Relaxed structures: Mg2AuZn3

The amount of Pb in Mg2AuZn3 was varied, by putting it in place of one Mg atom in cells of 24 and 12 atoms. In each cell the atoms and the lattice relaxed.

Mg2AuZn3 (R-3m), relaxed in r2SCAN+SOC:
{"group": "R-3m", "cell": {"a": 5.124, "c": 13.038}, "sites": [["Au", "3a", 0, 0, 0], ["Mg", "6c", 0, 0, 0.374], ["Zn", "9d", 0, 0.5, 0.5]]}

Mg2AuZn3 (R-3m), relaxed in HSE06:
{"group": "R-3m", "cell": {"a": 5.193, "c": 13.124}, "sites": [["Au", "3a", 0, 0, 0], ["Mg", "6c", 0, 0, 0.3733], ["Zn", "9d", 0, 0.5, 0.5]]}

Pb substituting for Mg in Mg2AuZn3 (R-3m), 12.5% Pb, relaxed in r2SCAN:
{"group": "R3m", "cell": {"a": 10.432, "c": 13.015}, "sites": [["Au", "3a", 0, 0, 0.0027], ["Au", "9b", 0.1785, 0.3569, 0.3319], ["Mg", "3a", 0, 0, 0.6276], ["Mg", "9b", 0.0003, 0.5001, 0.3742], ["Mg", "9b", 0.0022, 0.5011, 0.6256], ["Pb", "3a", 0, 0, 0.3769], ["Zn", "9b", 0.0853, 0.1705, 0.1646], ["Zn", "9b", 0.1653, 0.0827, 0.8377], ["Zn", "18c", 0.002, 0.2597, 0.4985]]}

Pb substituting for Mg in Mg2AuZn3 (R-3m), 12.5% Pb, relaxed in PBEsol:
{"group": "R3m", "cell": {"a": 10.388, "c": 12.975}, "sites": [["Au", "3a", 0, 0, 0.0025], ["Au", "9b", 0.1771, 0.3542, 0.3321], ["Mg", "3a", 0, 0, 0.6275], ["Mg", "9b", 0.0004, 0.5002, 0.374], ["Mg", "9b", 0.0023, 0.5012, 0.6257], ["Pb", "3a", 0, 0, 0.3765], ["Zn", "9b", 0.0851, 0.1702, 0.1649], ["Zn", "9b", 0.1654, 0.0827, 0.8372], ["Zn", "18c", 0.0018, 0.259, 0.4987]]}

Pb substituting for Mg in Mg2AuZn3 (R-3m), 12.5% Pb, relaxed in r2SCAN+SOC:
{"group": "R3m", "cell": {"a": 10.434, "c": 12.958}, "sites": [["Au", "3a", 0, 0, 0.0029], ["Au", "9b", 0.1791, 0.3583, 0.3317], ["Mg", "3a", 0, 0, 0.6274], ["Mg", "9b", 0.0005, 0.5002, 0.3739], ["Mg", "9b", 0.0015, 0.5007, 0.626], ["Pb", "3a", 0, 0, 0.3775], ["Zn", "9b", 0.0853, 0.1706, 0.1649], ["Zn", "9b", 0.1652, 0.0826, 0.838], ["Zn", "18c", 0.0021, 0.2599, 0.4981]]}

Pb substituting for Mg in Mg2AuZn3 (R-3m), 12.5% Pb, relaxed in HSE06:
{"group": "R3m", "cell": {"a": 10.574, "c": 13.044}, "sites": [["Au", "3a", 0, 0, 0.0029], ["Au", "9b", 0.1782, 0.3565, 0.3321], ["Mg", "3a", 0, 0, 0.6288], ["Mg", "9b", 0.0012, 0.5006, 0.3734], ["Mg", "9b", 0.0031, 0.5015, 0.6262], ["Pb", "3a", 0, 0, 0.3759], ["Zn", "9b", 0.0852, 0.1704, 0.1649], ["Zn", "9b", 0.1657, 0.0828, 0.8379], ["Zn", "18c", 0.0016, 0.2587, 0.4982]]}

Pb substituting for Mg in Mg2AuZn3 (R-3m), 25% Pb, relaxed in r2SCAN:
12
Lattice="2.6251 4.5467 0 5.2501 0 0 0 -3.0312 -8.7975" pbc="T T T"
Mg 5.25 0 -8.241
Zn 1.335 -2.26 -6.661
Zn 3.915 -2.26 -6.661
Zn 2.625 -0.026 -6.661
Mg 5.25 0 -5.004
Au 2.625 -1.516 -4.423
Pb 2.625 1.516 -3.844
Zn 5.25 1.531 -2.133
Zn 3.951 3.781 -2.133
Zn 6.549 3.781 -2.133
Mg 2.625 1.516 -0.493
Au 0 0 0

Pb substituting for Mg in Mg2AuZn3 (R-3m), 25% Pb, relaxed in PBEsol:
12
Lattice="2.6129 4.5257 0 5.2258 0 0 0 -3.0171 -8.7656" pbc="T T T"
Au 2.613 1.509 -8.764
Mg 5.226 0 -8.215
Zn 1.327 -2.251 -6.633
Zn 3.898 -2.251 -6.633
Zn 2.613 -0.024 -6.633
Mg 5.226 0 -4.979
Au 2.613 -1.509 -4.406
Pb 2.613 1.509 -3.835
Zn 5.226 1.523 -2.128
Zn 3.932 3.764 -2.128
Zn 6.519 3.764 -2.128
Mg 2.613 1.509 -0.493

Pb substituting for Mg in Mg2AuZn3 (R-3m), 25% Pb, relaxed in r2SCAN+SOC:
12
Lattice="2.6259 4.5482 0 5.2518 0 0 0 -3.0321 -8.7557" pbc="T T T"
Mg 5.252 0 -8.202
Zn 1.337 -2.26 -6.631
Zn 3.915 -2.26 -6.631
Zn 2.626 -0.028 -6.631
Mg 5.252 0 -4.967
Au 2.626 -1.516 -4.404
Pb 2.626 1.516 -3.823
Zn 5.252 1.531 -2.126
Zn 3.952 3.783 -2.126
Zn 6.552 3.783 -2.126
Mg 2.626 1.516 -0.49
Au 0 0 -0.001

Pb substituting for Mg in Mg2AuZn3 (R-3m), 25% Pb, relaxed in HSE06:
12
Lattice="2.661 4.609 0 5.322 0 0 0 -3.0727 -8.8133" pbc="T T T"
Mg 5.322 0 -8.268
Zn 1.353 -2.291 -6.67
Zn 3.969 -2.291 -6.67
Zn 2.661 -0.026 -6.67
Mg 5.322 0 -4.989
Au 2.661 -1.536 -4.428
Pb 2.661 1.536 -3.864
Zn 5.322 1.55 -2.142
Zn 4.003 3.834 -2.142
Zn 6.641 3.834 -2.142
Mg 2.661 1.536 -0.487
Au 0 0 0.001
